Relaxed point defects in ScAl3N4 (I-42m)

Each is one defect in a periodic cell, named by the atoms that it adds and removes. Nearby atoms may have rearranged, and its site needn't be the most stable one. Unless it was free, the lattice is the bulk crystal's, which may come from another functional.

N in place of one Al atom (Al29N41Sc10, charge +2), loosely relaxed in r2SCAN:
80
Lattice="4.5124 0 8.9249 -9.0249 4.5124 0 -4.5124 -9.0249 0" pbc="T T T"
Al -6.778 -6.81 0.001
Sc -9.047 -4.55 0.005
Sc -4.498 0.007 0.054
Al -6.799 2.277 0.053
N -7.807 -3.322 1.129
N -5.711 -5.795 1.224
N -12.349 -3.324 1.171
N -3.323 -3.319 1.161
N -10.221 -1.201 1.158
N -5.727 -1.204 1.177
N -1.213 -1.198 1.182
N -10.287 -5.713 1.277
N -3.25 1.191 1.278
N -7.848 1.264 1.273
Al -6.772 -4.52 2.228
Al -2.262 -4.517 2.219
Al -9.013 -2.256 2.212
Al -4.526 -2.276 2.232
Al -4.443 -6.792 2.258
Al -11.305 -4.436 2.27
Al -0.095 -2.24 2.277
Al -2.245 -0.083 2.29
Al -6.775 -0.005 2.254
Al -4.515 2.252 2.28
N -7.976 -5.55 3.285
N -3.445 -5.574 3.294
N -5.571 -3.477 3.273
N -1.092 -3.461 3.311
N -10.076 -3.435 3.295
N -7.981 -1.061 3.277
N -3.467 -1.091 3.312
N -5.561 1.033 3.297
N 0.858 -0.868 3.529
N -0.877 0.864 3.529
Sc -6.766 -6.772 4.435
Sc -6.79 2.253 4.432
Sc -2.275 -6.785 4.473
Al -9.022 -4.511 4.464
Al -4.52 -4.512 4.453
Sc -6.775 -2.266 4.467
Sc -2.261 -2.255 4.502
Al -9.032 -0.018 4.454
Al -4.522 -0.011 4.477
N -0.009 -0.002 4.47
N -0.869 -0.86 5.401
N 0.856 0.862 5.402
N -5.59 -5.572 5.622
N -1.061 -5.571 5.627
N -3.479 -3.478 5.641
N 1.074 -3.472 5.616
N -3.453 1.077 5.618
N -5.577 3.43 5.61
N -7.984 -3.474 5.653
N -5.565 -1.056 5.653
Al 2.218 -0.088 6.639
Al -4.599 -6.785 6.668
Al -0.019 -6.774 6.672
Al -6.778 -4.515 6.697
Al -2.269 -4.526 6.664
Al -4.513 -2.26 6.688
Al 0.075 -2.252 6.652
Al -6.767 -0.015 6.7
Al -2.233 0.091 6.663
Al -4.517 2.253 6.687
N -1.292 -7.846 7.653
N -3.325 -5.787 7.696
N -1.197 -3.265 7.653
N -3.242 -1.176 7.663
N 1.188 -1.204 7.745
N -5.71 -3.317 7.754
N -7.848 -1.215 7.751
N -5.711 1.2 7.753
N -1.206 1.215 7.785
N -3.315 3.3 7.758
Sc -0.038 -4.518 8.914
Al -6.769 -2.255 8.915
Al 2.25 -2.273 8.923
Al -2.239 -2.243 8.882
Sc -4.481 0.011 8.924
Sc 4.473 0.009 8.879

N in place of one Al atom (Al29N41Sc10, charge -2), loosely relaxed in r2SCAN:
80
Lattice="4.5124 0 8.9249 -9.0249 4.5124 0 -4.5124 -9.0249 0" pbc="T T T"
Sc -8.925 -4.533 0.027
Al -6.782 -2.224 0.002
Sc -9.042 0.004 0.038
Al -6.744 2.263 0
Sc -4.601 -4.546 0.066
Al -11.349 -2.282 0.109
Sc -0.081 0.018 0.056
N -6.143 -5.364 0.924
N -10.16 -5.749 1.185
N -3.333 -3.29 1.178
N -7.903 -3.145 1.201
N -1.192 -1.336 1.158
N -10.29 -1.174 1.219
N -5.704 -1.194 1.179
N -7.777 1.194 1.175
N -3.274 1.161 1.197
N -3.309 -7.968 1.332
N -4.765 -7.699 1.755
Al -6.855 -4.385 2.229
Al -4.52 -2.257 2.237
Al -2.198 -0.094 2.16
Al -6.752 -0.003 2.238
Al -8.976 2.231 2.237
Al -4.461 2.233 2.241
Al -11.2 -4.596 2.295
Al -2.277 -4.456 2.276
Al -9.081 -2.198 2.268
N -0.832 0.908 3.081
N -7.964 -5.551 3.302
N -10.049 -3.468 3.313
N -5.608 -3.403 3.312
N -0.993 -3.423 3.295
N -3.444 -1.063 3.28
N -7.979 -1.015 3.305
N -5.531 1.029 3.289
N -7.878 3.364 3.313
N -3.312 -5.314 3.478
Sc -6.598 -6.786 4.249
Sc -2.328 -6.73 4.419
Al 0.081 -0.08 4.426
Al -9.002 -4.513 4.494
Al -4.522 -4.456 4.493
Al -0.015 -4.503 4.489
Sc -2.276 -2.298 4.469
Sc -6.793 -2.224 4.503
Al -4.47 -0.005 4.465
Sc -6.721 2.185 4.527
N -3.489 -8.014 5.619
N -5.609 -5.567 5.602
N -1.048 -1.052 5.609
N -3.375 1.09 5.557
N -1.049 -5.559 5.654
N -7.969 -3.459 5.677
N 1.043 -3.49 5.692
N -3.514 -3.407 5.728
N -5.555 -1.025 5.669
N -5.539 3.454 5.659
Al -4.549 -6.787 6.64
Al -0.029 -6.77 6.709
Al -6.774 -4.53 6.726
Al -2.283 -4.52 6.698
Al -0.017 -2.263 6.701
Al -6.79 -0.033 6.745
Al -2.245 0.015 6.666
Al 2.253 0.003 6.676
Al -4.447 2.256 6.679
Al -4.542 -2.234 6.76
N -3.369 -5.766 7.645
N -1.246 -7.812 7.713
N -1.236 -3.268 7.73
N 1.213 -1.218 7.733
N -5.695 1.187 7.721
N -1.204 1.194 7.735
N -5.739 -3.321 7.837
N -7.844 -1.251 7.799
N -3.313 -1.149 7.75
N -3.29 3.291 7.769
Al -2.269 -6.757 8.915
Al 2.247 -2.303 8.902
Sc 0.012 0.002 8.915

N in place of one Al atom (Al29N41Sc10, charge -4), loosely relaxed in r2SCAN:
80
Lattice="4.5124 0 8.9249 -9.0249 4.5124 0 -4.5124 -9.0249 0" pbc="T T T"
Sc -8.881 -4.549 0.038
Al -11.202 -2.327 0.007
Al -6.763 -2.269 0.004
Al -2.239 -2.315 0.012
Sc -8.987 0.006 0.013
Sc -4.475 -8.975 0.064
Sc -4.583 -4.808 0.329
N -6.488 -5.442 0.795
N -12.065 -3.537 1.029
N -3.316 1.089 1.141
N -10.125 -5.783 1.16
N -3.322 -3.316 1.199
N -7.889 -3.141 1.227
N -1.165 -1.286 1.154
N -5.726 -1.2 1.164
N -10.238 -1.148 1.19
N -7.766 1.223 1.171
N -5.54 -5.836 1.943
Al -11.177 -4.551 2.23
Al -4.556 -2.277 2.223
Al -2.301 -0.16 2.201
Al -6.747 0.006 2.232
Al -4.461 2.218 2.23
Al -8.95 2.285 2.241
Al -2.22 -4.453 2.291
Al -6.869 -4.414 2.282
Al -9.072 -2.188 2.269
N -8.037 -5.562 3.285
N -10.039 -3.446 3.322
N -5.621 -3.361 3.33
N -0.961 -3.382 3.305
N -3.566 -1.122 3.258
N -7.975 -0.993 3.302
N -5.54 1.028 3.281
N -7.844 3.405 3.32
N -3.224 -5.329 3.511
N -1.264 0.468 3.508
Sc -6.305 -6.674 3.856
Sc -2.194 -2.139 4.437
Sc -2.304 -6.76 4.462
Al -9.001 -4.534 4.489
Al -0.002 -4.488 4.496
Al -4.448 -4.409 4.472
Sc -6.789 -2.196 4.517
Al 0.04 -0.153 4.535
Al -4.459 0.014 4.468
Sc -6.711 2.194 4.52
N -5.554 -5.544 5.523
N -3.41 1.059 5.593
N -3.479 -8.049 5.653
N -1.005 -5.572 5.658
N -7.96 -3.47 5.672
N 1.077 -3.508 5.704
N -3.387 -3.354 5.66
N -5.543 -1.024 5.681
N -5.537 3.448 5.67
N -0.975 -1.159 5.805
Al -4.59 -6.782 6.57
Al -2.235 0.027 6.639
Al -6.715 -4.545 6.665
Al -2.229 -4.51 6.684
Al -9.011 -2.256 6.716
Al -4.456 -2.228 6.703
Al 2.268 -0.043 6.697
Al -4.417 2.236 6.658
Al 0.016 -2.377 6.811
Al -6.766 -0.035 6.771
N -3.398 -5.759 7.542
N -1.218 -7.824 7.723
N -5.605 -3.336 7.71
N -5.676 1.188 7.746
N -1.207 1.223 7.709
N -3.276 3.308 7.741
N -7.804 -1.263 7.807
N 1.248 -1.255 7.773
N -3.266 -1.176 7.753
N -1.183 -3.4 7.854
Al -2.443 -6.861 8.744
Sc -0.04 -0.049 8.859
Al -2.212 2.282 8.907

N in place of one Al atom (Al29N41Sc10, charge -1, atomic moments summing to 0.7 μB), loosely relaxed in r2SCAN:
80
Lattice="4.5124 0 8.9249 -9.0249 4.5124 0 -4.5124 -9.0249 0" pbc="T T T"
Sc -8.972 -4.516 0.018
Sc -9.048 0 0.041
Al -6.754 2.258 0.002
Sc -4.581 -4.524 0.052
Al -11.351 -2.254 0.087
N -6.01 -5.464 1.005
N -1.183 -1.298 1.138
N -10.19 -5.735 1.191
N -3.315 -3.282 1.177
N -7.884 -3.189 1.189
N -10.293 -1.201 1.221
N -5.707 -1.196 1.177
N -7.786 1.197 1.174
N -3.284 1.17 1.193
N -3.36 -7.932 1.418
N -4.74 -7.797 1.796
Al -2.244 -0.099 2.142
Al -6.821 -4.416 2.219
Al -4.518 -2.259 2.233
Al -6.757 -0.005 2.234
Al -8.982 2.233 2.233
Al -4.476 2.237 2.242
Al -11.193 -4.598 2.337
Al -2.279 -4.464 2.275
Al -9.063 -2.22 2.261
N -0.799 0.899 3.056
N -7.962 -5.556 3.301
N -10.044 -3.469 3.314
N -5.601 -3.404 3.307
N -1 -3.421 3.287
N -3.432 -1.06 3.281
N -7.983 -1.021 3.295
N -5.535 1.028 3.284
N -7.888 3.366 3.321
N -3.322 -5.33 3.469
Sc -6.607 -6.773 4.253
Sc -2.318 -6.721 4.422
Al -9 -4.512 4.494
Al -4.521 -4.456 4.488
Al -0.018 -4.504 4.481
Sc -2.281 -2.31 4.478
Sc -6.791 -2.224 4.495
Al 0.105 -0.083 4.457
Al -4.472 -0.001 4.462
Sc -6.721 2.179 4.529
N -3.37 1.1 5.548
N -3.485 -7.996 5.628
N -5.611 -5.567 5.603
N -1.051 -1.044 5.601
N -1.056 -5.552 5.656
N -7.974 -3.454 5.674
N 1.041 -3.489 5.686
N -3.524 -3.412 5.734
N -5.554 -1.02 5.663
N -5.543 3.458 5.659
Al -4.545 -6.775 6.654
Al -0.03 -6.76 6.7
Al -6.78 -4.523 6.711
Al -2.286 -4.512 6.702
Al -0.018 -2.264 6.697
Al -6.786 -0.025 6.735
Al -2.248 0.022 6.666
Al 2.25 0.005 6.677
Al -4.452 2.253 6.671
Al -4.547 -2.227 6.755
N -1.244 -7.81 7.721
N -3.366 -5.747 7.679
N -1.237 -3.269 7.732
N 1.208 -1.214 7.728
N -5.691 1.19 7.719
N -1.208 1.204 7.736
N -5.767 -3.312 7.832
N -7.847 -1.242 7.79
N -3.319 -1.145 7.751
N -3.297 3.3 7.768
Al -2.273 -6.742 8.919
Al 2.251 -2.294 8.892
Al -2.271 -2.225 8.923
Sc 0 0.002 8.908
Sc 4.444 0.013 8.919

N in place of one Al atom (Al29N41Sc10, charge -3, atomic moments summing to 0.7 μB), loosely relaxed in r2SCAN:
80
Lattice="4.5124 0 8.9249 -9.0249 4.5124 0 -4.5124 -9.0249 0" pbc="T T T"
Sc -8.994 -4.517 0
Al -2.229 -2.297 0
Sc -8.987 0.013 0.002
Sc -4.473 -8.98 0.059
Sc -4.509 -4.746 0.23
N -6.291 -5.516 0.936
N -12.072 -3.516 1.013
N -10.147 -5.786 1.163
N -3.3 -3.313 1.184
N -7.9 -3.197 1.189
N -1.166 -1.275 1.157
N -10.226 -1.151 1.172
N -5.729 -1.222 1.173
N -3.314 1.103 1.151
N -7.765 1.212 1.171
N -5.382 -5.85 1.973
Al -11.2 -4.538 2.221
Al -4.547 -2.301 2.22
Al -2.28 -0.138 2.217
Al -6.752 -0.007 2.233
Al -4.483 2.21 2.221
Al -8.946 2.287 2.234
Al -6.94 -4.422 2.293
Al -2.192 -4.449 2.278
Al -9.07 -2.203 2.25
N -8.054 -5.57 3.289
N -10.044 -3.447 3.302
N -5.629 -3.433 3.296
N -0.933 -3.392 3.291
N -3.542 -1.137 3.263
N -7.967 -1.03 3.299
N -5.543 1.021 3.282
N -7.86 3.426 3.307
N -3.171 -5.281 3.531
N -1.229 0.61 3.456
Sc -6.534 -6.756 4.149
Sc -2.309 -6.756 4.445
Sc -2.217 -2.227 4.439
Al -9.03 -4.52 4.485
Al -4.46 -4.455 4.471
Al 0.004 -4.505 4.487
Sc -6.767 -2.218 4.508
Al 0.023 -0.115 4.502
Al -4.457 0.003 4.455
Sc -6.727 2.211 4.502
N -5.552 -5.552 5.577
N -3.395 1.084 5.578
N -3.484 -8.032 5.657
N -1.014 -5.573 5.661
N -7.967 -3.468 5.657
N 1.077 -3.503 5.684
N -3.414 -3.385 5.684
N -0.998 -1.155 5.749
N -5.528 -1.018 5.663
N -5.549 3.456 5.666
Al -4.559 -6.782 6.614
Al -2.226 0.012 6.642
Al 0.006 -6.767 6.706
Al -6.735 -4.531 6.674
Al -2.236 -4.521 6.697
Al -4.46 -2.224 6.697
Al -6.753 -0.02 6.738
Al 2.258 -0.027 6.698
Al -4.435 2.253 6.663
Al 0.015 -2.357 6.777
N -3.382 -5.743 7.632
N -1.218 -7.814 7.736
N -5.644 -3.304 7.685
N -3.263 -1.179 7.749
N -5.673 1.196 7.73
N -1.202 1.208 7.717
N -3.278 3.305 7.739
N -1.171 -3.399 7.842
N -7.795 -1.242 7.773
N 1.237 -1.247 7.764
Al -2.417 -6.846 8.79
Al -6.702 -2.303 8.919
Al -2.249 -2.282 8.924
Sc -0.035 -0.054 8.88
Al -2.22 2.268 8.907

Sc in place of one N atom (Al30N39Sc11, charge +2, atomic moments summing to 1.2 μB), loosely relaxed in r2SCAN:
80
Lattice="4.5124 0 8.9249 -9.0249 4.5124 0 -4.5124 -9.0249 0" pbc="T T T"
Sc -13.441 -4.423 0.079
N -10.09 -5.933 1.102
N -5.928 -5.594 1.111
N -7.873 -3.276 1.141
N -3.242 1.143 1.148
N -3.33 -3.287 1.156
N -10.306 -1.264 1.15
N -5.735 -1.215 1.166
N -1.157 -1.212 1.171
N -7.82 1.179 1.152
Sc -2.59 -7.084 2.063
Al -6.873 -4.437 2.231
Al -2.288 -4.396 2.213
Al -4.542 -2.25 2.216
Al -8.936 -2.238 2.231
Al -2.257 -0.063 2.209
Al -6.754 -0.002 2.215
Al -4.418 2.147 2.22
Al -9.02 2.214 2.202
Al -5.031 -6.597 2.317
Al -11.096 -5.003 2.285
N -3.534 -5.605 3.236
N -8.003 -5.57 3.279
N -10.135 -3.496 3.262
N -5.595 -3.462 3.269
N -1.05 -3.489 3.253
N -3.47 -1.072 3.266
N 1.056 -1.148 3.323
N -7.972 -1.043 3.28
N -5.543 1.03 3.271
N -1.13 1.018 3.34
Sc -2.237 -2.253 4.431
Al -4.501 -0.015 4.449
Al -9.034 -4.537 4.482
Al -4.554 -4.497 4.458
Al -0.001 -4.511 4.456
Sc -6.764 -2.241 4.483
Al 0.004 -0.031 4.476
Sc -6.734 2.192 4.524
Sc -2.346 2.234 4.531
Sc -2.289 -6.751 4.676
N -5.571 -5.595 5.6
N -7.992 -3.471 5.614
N -3.424 -3.484 5.572
N 1.033 -3.463 5.631
N -1.051 -1.072 5.634
N -5.544 -1.036 5.622
N -3.475 -8.025 5.678
N -1.035 -5.538 5.66
N -3.502 1.027 5.679
N -5.556 3.459 5.661
Al -6.778 -4.541 6.64
Al -4.447 -2.247 6.602
Al -6.745 0.041 6.644
Al -4.555 -6.796 6.683
Al -2.257 -4.49 6.694
Al -9.025 -2.263 6.67
Al -0.002 -2.263 6.695
Al -2.262 -0.029 6.675
Al 2.274 -0.032 6.733
Al -4.514 2.266 6.734
N -5.633 -3.338 7.548
N -7.825 -1.144 7.603
N -1.177 -7.815 7.749
N -3.338 -5.725 7.682
N -1.203 -3.314 7.749
N -3.306 -1.225 7.723
N 1.207 -1.224 7.748
N -1.224 1.169 7.701
N -5.716 1.201 7.752
N -3.296 3.33 7.763
Al -6.734 -2.268 8.528
Al -2.304 -6.777 8.862
Sc -4.55 -4.521 8.88
Sc -0.004 -4.539 8.903
Al -2.256 -2.259 8.905
Al 2.272 -2.24 8.918
Sc -4.513 -0.022 8.896
Sc -0.011 -0.016 8.906
Al -2.256 2.195 8.872

Sc in place of one N atom (Al30N39Sc11, charge +4), loosely relaxed in r2SCAN:
80
Lattice="4.5124 0 8.9249 -9.0249 4.5124 0 -4.5124 -9.0249 0" pbc="T T T"
Sc -9.096 -0.083 0.058
N -10.041 -5.932 1.028
N -5.906 -5.542 1.055
N -7.938 -3.245 1.121
N -1.144 -1.205 1.142
N -3.205 1.148 1.106
N -7.821 1.17 1.131
N -3.307 -3.307 1.173
N -5.733 -1.228 1.189
N -10.471 -1.406 1.265
Al -2.286 -4.467 2.225
Al -6.945 -4.383 2.167
Al -9.056 -2.262 2.231
Al -4.509 -2.257 2.203
Al -6.778 -0.013 2.203
Al -2.198 -0.021 2.158
Al -4.376 2.095 2.17
Al -9 2.234 2.157
Sc -2.942 -7.402 2.355
Al -10.767 -5.139 2.432
Al -5.149 -6.134 2.553
N -5.579 -3.558 3.243
N -1.026 -3.475 3.229
N -8.016 -1.067 3.249
N -3.439 -1.018 3.237
N -0.921 1.164 3.172
N -7.892 3.533 3.171
N -8.005 -5.586 3.257
N -3.493 -5.585 3.293
N -10.16 -3.527 3.265
N -5.57 1.073 3.251
Sc -6.776 -2.259 4.422
Sc -2.241 -2.244 4.401
Al -9.011 0.014 4.443
Al -4.524 -0.016 4.426
Al 0.036 0.014 4.446
Al -9.004 -4.56 4.527
Al -4.541 -4.459 4.547
Sc -6.781 2.191 4.532
Sc -2.348 2.178 4.535
Sc -2.219 -6.695 4.768
N -5.586 -5.614 5.589
N -7.983 -3.459 5.604
N -3.433 -3.439 5.611
N -5.578 -1.053 5.582
N -1.038 -1.037 5.565
N -5.558 3.417 5.648
N -3.447 -8.021 5.65
N -0.981 -5.489 5.707
N 1.036 -3.47 5.651
N -3.507 0.999 5.656
Al -6.786 -4.538 6.643
Al -4.502 -2.224 6.632
Al -4.544 -6.819 6.674
Al -2.235 -4.441 6.702
Al -8.978 -2.247 6.694
Al -0.008 -2.235 6.676
Al -6.75 -0.004 6.667
Al -2.276 -0.043 6.678
Al 2.274 -0.048 6.717
Al -4.523 2.207 6.732
N -3.299 -5.735 7.624
N -5.694 -3.332 7.61
N -1.165 -7.825 7.707
N -1.221 -3.242 7.738
N -7.805 -1.184 7.69
N -3.353 -1.192 7.743
N 1.216 -1.232 7.739
N -1.209 1.143 7.686
N -3.299 3.295 7.728
N -5.707 1.154 7.774
Al -6.777 -2.313 8.706
Al -2.267 -6.771 8.828
Sc -4.511 -4.528 8.805
Al -2.256 2.168 8.845
Sc -8.968 -4.491 8.902
Sc 0.006 -4.469 8.857
Al 2.275 -2.262 8.917
Al -2.283 -2.225 8.912
Sc -0.004 -0.037 8.906

Sc in place of one N atom (Al30N39Sc11, charge +6), loosely relaxed in r2SCAN:
80
Lattice="4.5124 0 8.9249 -9.0249 4.5124 0 -4.5124 -9.0249 0" pbc="T T T"
Sc -8.986 0.031 0.048
N -10.107 -5.828 1.065
N -5.865 -5.621 1.087
N -7.888 -3.279 1.137
N -1.183 -1.224 1.149
N -3.261 1.153 1.118
N -3.327 -3.309 1.166
N -10.396 -1.385 1.166
N -5.74 -1.224 1.197
N -7.784 1.222 1.166
Sc -2.71 -7.222 2.081
Al -6.907 -4.428 2.193
Al -2.276 -4.405 2.206
Al -8.952 -2.255 2.228
Al -4.521 -2.256 2.212
Al -6.753 0.007 2.219
Al -2.261 -0.031 2.173
Al -4.419 2.12 2.177
Al -8.996 2.245 2.18
Al -5.116 -6.261 2.576
Al -10.773 -5.126 2.558
N -3.424 -5.671 3.22
N -5.556 -3.57 3.247
N -1.018 -3.488 3.218
N -10.195 -3.434 3.243
N 1.105 -0.998 3.201
N -1.007 1.1 3.201
N -8.057 -5.56 3.261
N -7.993 -1.05 3.251
N -3.47 -1.034 3.259
N -5.582 1.094 3.283
Sc -6.76 -2.263 4.419
Sc -2.233 -2.244 4.398
Al -9.029 -0.016 4.449
Al -4.537 -0.015 4.449
Al 0.015 0.015 4.448
Al -4.541 -4.478 4.532
Sc -2.401 2.173 4.534
Al -9.002 -4.541 4.55
Sc -6.829 2.171 4.562
Sc -2.271 -6.734 4.79
N -5.588 -5.636 5.563
N -7.968 -3.455 5.611
N -3.415 -3.478 5.588
N -5.587 -1.072 5.626
N -1.058 -1.043 5.585
N -5.587 3.435 5.63
N -3.48 -8.04 5.681
N -0.992 -5.533 5.702
N 0.995 -3.495 5.669
N -3.527 1.002 5.68
Al -6.796 -4.562 6.628
Al -4.427 -2.243 6.588
Al -6.77 0.036 6.646
Al -4.561 -6.83 6.688
Al -2.23 -4.479 6.702
Al -9.002 -2.282 6.688
Al -0.039 -2.243 6.689
Al 2.237 -0.06 6.723
Al -2.277 -0.031 6.684
Al -4.544 2.22 6.72
N -3.297 -5.759 7.638
N -5.666 -3.386 7.602
N -1.166 -7.862 7.734
N -1.24 -3.267 7.745
N -7.845 -1.206 7.711
N 1.194 -1.248 7.738
N -1.238 1.168 7.71
N -3.333 3.32 7.745
N -3.359 -1.207 7.755
N -5.723 1.154 7.775
Al -6.435 -2.007 8.408
Al -2.286 -6.802 8.845
Sc -4.465 -4.55 8.83
Sc -0.034 -4.469 8.881
Al 2.239 -2.269 8.908
Al -2.272 -2.235 8.922
Sc -0.027 -0.041 8.897
Sc 4.483 -0.04 8.922
Al -2.252 2.215 8.866

Sc in place of one N atom (Al30N39Sc11, charge -2, atomic moments summing to 1.1 μB), loosely relaxed in r2SCAN:
80
Lattice="4.5124 0 8.9249 -9.0249 4.5124 0 -4.5124 -9.0249 0" pbc="T T T"
Al -2.227 -2.225 0.017
Sc -4.475 -4.652 0.058
Sc -9.168 -4.45 0.055
Sc -4.33 -8.825 0.177
N -10.242 -1.181 1.061
N -5.992 -5.578 1.168
N -3.317 -3.283 1.17
N -7.872 -3.231 1.176
N -5.717 -1.207 1.17
N -1.151 -1.208 1.193
N -3.242 1.136 1.168
N -7.807 1.178 1.173
N -5.579 3.05 1.16
Sc -2.535 -7.013 2.012
Al -4.989 -6.738 2.236
Al -11.223 -4.94 2.237
Al -2.267 -4.43 2.237
Al -4.535 -2.259 2.229
Al -2.245 -0.062 2.233
Al -6.74 0.002 2.234
Al -9.009 2.226 2.22
Al -6.887 -4.424 2.267
Al -8.98 -2.204 2.274
Al -4.412 2.161 2.252
N -3.577 -5.554 3.215
N -8.002 -5.568 3.312
N -10.082 -3.529 3.259
N -1.04 -3.476 3.26
N -5.611 -3.421 3.3
N -3.467 -1.087 3.28
N -7.941 -1.025 3.308
N -5.515 1.01 3.286
N 1.042 -1.229 3.404
N -1.23 0.995 3.428
Al -4.532 -4.502 4.443
Sc -2.2 -2.244 4.433
Al -9.06 -4.514 4.479
Al -0.015 -4.513 4.464
Sc -6.763 -2.221 4.53
Al -4.466 -0.001 4.462
Al 0.033 0.003 4.465
Sc -6.696 2.216 4.523
Sc -2.302 -6.767 4.577
Sc -2.32 2.283 4.551
N -5.549 -5.558 5.631
N -7.991 -3.471 5.63
N -3.395 -3.465 5.568
N 1.05 -3.44 5.62
N -5.504 -1.004 5.634
N -3.492 -8.016 5.725
N -1.051 -5.52 5.661
N -1.024 -1.071 5.658
N -3.487 1.046 5.706
N -5.545 3.484 5.706
Al -4.409 -2.232 6.599
Al -6.725 0.08 6.637
Al -4.536 -6.759 6.704
Al -0.019 -6.758 6.666
Al -6.764 -4.512 6.665
Al -2.258 -4.502 6.715
Al 0.014 -2.277 6.719
Al -2.227 -0.015 6.674
Al 2.285 0.013 6.757
Al -4.49 2.314 6.762
N -5.6 -3.294 7.502
N -7.811 -1.099 7.518
N -3.38 -5.673 7.744
N -3.249 -1.231 7.714
N -1.218 1.186 7.717
N -1.191 -7.762 7.768
N -1.167 -3.35 7.788
N 1.216 -1.213 7.768
N -5.707 1.241 7.75
N -3.253 3.343 7.774
Al -6.749 -2.242 8.494
Al -2.318 -6.74 8.895
Al -2.235 -2.28 8.921
Sc -4.478 -0.004 8.857
Sc -0.002 0.004 8.915
Al -2.244 2.22 8.905

Sc in place of one N atom (Al30N39Sc11, charge -4), loosely relaxed in r2SCAN:
80
Lattice="4.5124 0 8.9249 -9.0249 4.5124 0 -4.5124 -9.0249 0" pbc="T T T"
Sc -4.523 -4.571 0.035
Al -6.765 -2.269 0.011
Sc -4.511 -0.014 0.018
Al -6.721 2.152 0.027
Sc -9.108 -4.431 0.132
Sc -11.991 -4.321 0.573
N -5.803 -5.688 1.193
N -7.798 -3.259 1.227
N -3.334 -3.289 1.161
N -1.208 -1.273 1.189
N -5.722 -1.214 1.19
N -10.187 -1.065 1.197
N -7.803 1.162 1.195
N -3.284 1.183 1.172
N -10.253 -5.809 1.275
Al -4.369 -6.929 2.096
Al -2.278 -4.468 2.234
Al -4.52 -2.265 2.231
Al -9.067 -2.24 2.225
Al -6.766 -0.019 2.248
Al -2.203 -0.013 2.199
Al -9.006 2.242 2.222
Al -4.488 2.212 2.247
Al -6.78 -4.504 2.252
Al -11.015 -4.408 2.648
N -7.971 -5.583 3.314
N -3.484 -5.477 3.271
N -5.585 -3.436 3.303
N -1.051 -3.444 3.284
N -3.452 -1.07 3.257
N 1.086 -1.124 3.302
N -7.974 -1.012 3.299
N -5.524 0.992 3.284
N -1.115 1.028 3.298
N -9.831 -3.341 3.56
Sc -2.332 -6.741 4.434
Al -4.477 -0.032 4.449
Al 0.009 0.014 4.382
Sc -6.72 2.224 4.443
Sc -6.729 -6.77 4.479
Al -4.52 -4.486 4.468
Al -0.021 -4.496 4.466
Sc -2.258 -2.265 4.453
Sc -6.808 -2.246 4.48
Al -8.919 -4.529 4.584
N -3.558 -7.959 5.61
N -1.072 -5.508 5.647
N 1.044 -3.421 5.602
N -1.038 -1.063 5.615
N -5.542 -1.039 5.628
N -3.446 1.018 5.634
N -5.555 -5.524 5.668
N -7.928 -3.458 5.711
N -3.481 -3.434 5.659
N -5.554 3.469 5.669
Al 2.142 0.012 6.611
Al -6.756 0.059 6.626
Al 0.015 -6.755 6.739
Al -4.523 -6.73 6.715
Al -2.285 -4.505 6.716
Al -4.534 -2.256 6.716
Al -0.017 -2.277 6.681
Al -2.231 -0.026 6.672
Al -4.484 2.229 6.691
Al -6.783 -4.485 6.761
N -1.441 -7.677 7.559
N -7.804 -1.045 7.626
N -3.278 -1.219 7.737
N 1.174 -1.218 7.728
N -5.727 1.215 7.702
N -1.178 1.165 7.732
N -3.252 3.194 7.747
N -3.39 -5.648 7.78
N -1.208 -3.312 7.762
N -5.761 -3.247 7.776
Sc 4.109 -0.097 8.502
Al -2.301 -6.719 8.922
Al 2.245 -2.274 8.902
Al -6.803 -2.04 8.901
Sc -4.496 0.031 8.885

Sc in place of one N atom (Al30N39Sc11, charge +3, atomic moments summing to 0.7 μB), loosely relaxed in r2SCAN:
80
Lattice="4.5124 0 8.9249 -9.0249 4.5124 0 -4.5124 -9.0249 0" pbc="T T T"
Sc -4.509 -0.039 0.004
Sc -9.095 -0.077 0.06
N -10.026 -5.961 1.034
N -5.876 -5.545 1.084
N -7.965 -3.244 1.106
N -1.145 -1.189 1.143
N -7.813 1.173 1.14
N -3.211 1.156 1.126
N -3.291 -3.316 1.178
N -10.449 -1.353 1.228
N -5.728 -1.258 1.204
Al -6.997 -4.39 2.134
Al -10.898 -4.937 2.204
Al -2.268 -4.485 2.237
Al -9.118 -2.272 2.225
Al -4.49 -2.285 2.204
Al -6.777 -0.031 2.211
Al -2.19 0.007 2.172
Al -4.399 2.114 2.194
Al -8.999 2.25 2.161
Sc -3.308 -7.477 2.331
Al -5.195 -5.9 2.716
N -5.563 -3.658 3.243
N -1.008 -3.468 3.228
N -8.017 -1.091 3.243
N -3.426 -1.04 3.24
N 1.092 -0.944 3.158
N -0.942 1.244 3.214
N -7.964 -5.596 3.267
N -10.173 -3.518 3.276
N -5.558 1.033 3.255
N -3.454 -5.543 3.355
Sc -6.775 -2.296 4.404
Sc -2.217 -2.248 4.409
Al -8.994 0.012 4.438
Al -4.527 -0.041 4.425
Sc -6.77 2.242 4.444
Al -9.039 -4.556 4.483
Al 0.03 0.027 4.47
Al -4.471 -4.448 4.621
Sc -2.36 2.178 4.58
Sc -2.181 -6.744 4.675
N -5.557 -5.611 5.6
N -7.987 -3.476 5.588
N 1.071 -3.444 5.615
N -5.584 -1.082 5.573
N -1.032 -1.038 5.58
N -5.556 3.407 5.642
N -3.43 -8.016 5.654
N -0.975 -5.497 5.68
N -3.4 -3.406 5.658
N -3.518 0.964 5.667
Al -6.784 -4.537 6.631
Al -6.749 -0.005 6.649
Al -4.504 -6.825 6.68
Al -2.205 -4.466 6.704
Al -8.978 -2.25 6.678
Al -4.502 -2.217 6.65
Al 0.019 -2.241 6.674
Al -2.27 -0.054 6.689
Al 2.281 -0.046 6.713
Al -4.536 2.19 6.718
N -5.7 -3.332 7.601
N -1.159 -7.826 7.708
N -3.278 -5.736 7.652
N -1.191 -3.258 7.743
N -7.794 -1.201 7.681
N -1.189 1.132 7.683
N -3.28 3.262 7.696
N -3.342 -1.196 7.757
N 1.221 -1.225 7.75
N -5.714 1.153 7.773
Al -6.773 -2.336 8.747
Sc -4.528 -4.539 8.789
Al -2.24 2.155 8.843
Al -2.243 -6.773 8.86
Sc -8.955 -4.521 8.858
Sc 0.029 -4.496 8.868
Al 2.277 -2.262 8.923
Al -2.276 -2.243 8.91
